Relaxed structures from a DFT study of Be on Ga's site in Ga2O3 (C2/m)

They can include metastable forms and reference structures, such as a clean host or a free molecule. Learned potentials proposed many of the starting structures, and made any amorphous part.

A periodic cell (BeGa67O102, charge -1), relaxed in r2SCAN:
170
Lattice="-3.3555 -4.5596 -11.2827 -1.3864 -12.1589 5.6413 -10.8701 6.0794 -5.6413" pbc="T T T"
Ga -13.528 -1.52 -15.257
Ga -13.534 1.519 -15.261
O -13.052 -4.562 -13.472
O -13.065 -1.519 -13.484
O -13.072 1.514 -13.489
Ga -10.191 -3.019 -12.932
Ga -10.183 0.048 -12.941
O -9.196 -4.547 -12.663
O -9.197 -1.49 -12.66
Ga -13.4 -6.079 -12.3
Ga -13.398 -3.042 -12.312
Ga -13.419 -0.001 -12.326
O -5.391 -4.56 -11.657
O -11.521 -6.075 -11.599
O -11.524 -3.023 -11.632
O -11.523 0.01 -11.641
O -13.569 -7.587 -10.9
O -7.45 -6.08 -10.925
O -13.571 -4.566 -10.9
O -7.448 -3.034 -10.928
O -13.581 -1.518 -10.918
Ga -11.685 -10.618 -10.231
Ga -5.562 -6.083 -10.243
Ga -5.561 -3.038 -10.245
Ga -11.683 -1.535 -10.233
Ga -11.685 1.523 -10.238
Ga -11.7 -7.546 -10.123
Ga -11.698 -4.609 -10.123
O -9.768 -7.601 -9.921
O -3.652 -6.082 -9.91
O -9.766 -4.559 -9.92
O -9.77 -1.524 -9.909
O -9.774 1.512 -9.902
Ga -8.783 -9.117 -9.623
Ga -8.79 -6.08 -9.604
Ga -8.782 -3.045 -9.618
Ga -8.783 -0.006 -9.615
O -12.028 -12.147 -9.077
O -12.032 -9.114 -9.061
O -5.901 -7.608 -9.084
O -5.908 -4.559 -9.088
O -12.03 -3.041 -9.061
O -5.909 -1.518 -9.077
O -12.029 -0.009 -9.078
O -12.026 3.05 -9.096
O -11.97 -6.078 -8.926
O -8.259 -6.078 -7.852
O -8.326 -12.145 -7.847
O -8.338 -9.098 -7.845
O -8.336 -3.06 -7.84
O -8.325 -0.014 -7.839
Ga -5.439 -10.644 -7.304
Ga -11.546 -9.004 -7.289
Ga -5.459 -7.606 -7.301
Be -11.492 -6.078 -7.315
Ga -5.468 -4.563 -7.305
Ga -11.541 -3.15 -7.29
Ga -5.424 -1.511 -7.3
Ga -11.561 -0.044 -7.304
Ga -11.57 3.026 -7.324
O -4.446 -12.165 -7.014
O -10.588 -10.581 -7.014
O -4.447 -9.122 -7.014
O -10.624 -7.452 -7.031
O -4.465 -6.082 -7.019
O -10.623 -4.704 -7.029
O -4.459 -3.05 -7.019
O -10.584 -1.574 -7.01
O -10.583 1.498 -7.016
O -10.581 4.55 -7.012
Ga -8.673 -13.671 -6.695
Ga -8.682 -10.619 -6.691
Ga -8.737 -7.568 -6.7
Ga -8.736 -4.589 -6.695
Ga -2.542 -3.041 -6.691
Ga -8.674 -1.538 -6.682
Ga -8.669 1.51 -6.679
O -12.835 -6.08 -6.068
O -6.78 -13.675 -6.011
O -6.786 -10.634 -6.007
O -12.905 -9.119 -6.008
O -6.794 -7.603 -6
O -6.793 -4.555 -5.995
O -6.776 -1.52 -6
O -6.772 1.513 -6
O -8.838 -12.154 -5.283
O -8.847 -9.113 -5.284
O -8.827 -6.078 -5.274
O -2.71 -4.563 -5.282
O -8.841 -3.041 -5.278
O -2.696 -1.522 -5.299
O -8.832 -0.003 -5.274
O -8.833 3.036 -5.276
Ga -13.04 -7.573 -4.665
Ga -6.954 -12.153 -4.598
Ga -6.957 -9.106 -4.606
Ga -6.951 -6.074 -4.603
Ga -6.946 -3.042 -4.598
Ga -6.937 -0.001 -4.587
Ga -6.94 3.045 -4.591
O -5.042 -15.201 -4.277
O -5.046 -12.155 -4.278
O -5.046 -9.11 -4.276
O -11.15 -7.61 -4.252
O -5.039 -6.075 -4.267
O -5.031 -3.032 -4.268
O -11.157 -1.516 -4.252
O -5.025 0.001 -4.269
O -11.158 1.516 -4.263
O -11.147 -4.548 -4.248
Ga -4.059 -13.678 -3.987
Ga -4.06 -10.632 -3.985
Ga -10.169 -9.128 -3.968
Ga -4.049 -7.595 -3.977
Ga -10.176 -6.08 -3.991
Ga -4.047 -4.555 -3.979
Ga -10.16 -3.032 -3.959
Ga -4.022 -1.517 -3.992
Ga -10.162 0 -3.963
O -7.297 -10.632 -3.436
O -7.301 -7.594 -3.435
O -7.294 -4.555 -3.43
O -7.295 -1.519 -3.426
O -7.291 1.525 -3.432
O -3.595 -13.7 -2.223
O -3.591 -10.617 -2.222
O -9.705 -9.13 -2.195
O -3.584 -7.594 -2.206
O -9.71 -6.082 -2.207
O -3.577 -4.557 -2.206
O -9.69 -3.032 -2.186
O -3.576 -1.517 -2.21
O -3.581 1.526 -2.211
Ga -6.81 -10.647 -1.661
Ga -6.833 -7.596 -1.663
Ga -6.84 -4.554 -1.651
Ga -6.842 -1.511 -1.64
O -5.804 -12.158 -1.382
O -5.838 -9.113 -1.374
O -5.838 -6.075 -1.374
O -11.957 -4.563 -1.368
O -5.84 -3.033 -1.378
Ga -3.831 -12.159 -1.082
Ga -3.929 0.002 -1.054
Ga -3.923 -9.12 -1.048
Ga -10.056 -7.599 -1.047
Ga -3.926 -6.078 -1.046
Ga -10.04 -4.56 -1.036
Ga -3.929 -3.035 -1.049
O -2.029 -9.12 -0.365
O -8.168 -7.602 -0.358
O -2.032 -6.088 -0.359
O -2.034 -3.045 -0.367
O -8.17 -4.57 -0.349
O -4.079 -10.638 0.342
O -4.09 -7.6 0.358
O -10.224 -6.08 0.365
O -4.089 -4.564 0.357
Ga -2.166 -10.672 0.976
Ga -2.197 -7.615 1.044
Ga -2.197 -4.567 1.04
O -6.413 -9.123 1.372
O -6.416 -6.079 1.371
Ga -5.407 -10.641 1.648
Ga -5.427 -7.599 1.659
O -2.538 -12.161 2.182
O -2.543 -9.138 2.189
O -2.553 -6.086 2.204
Ga -2.081 -12.163 3.956
Ga -2.084 -9.128 3.961
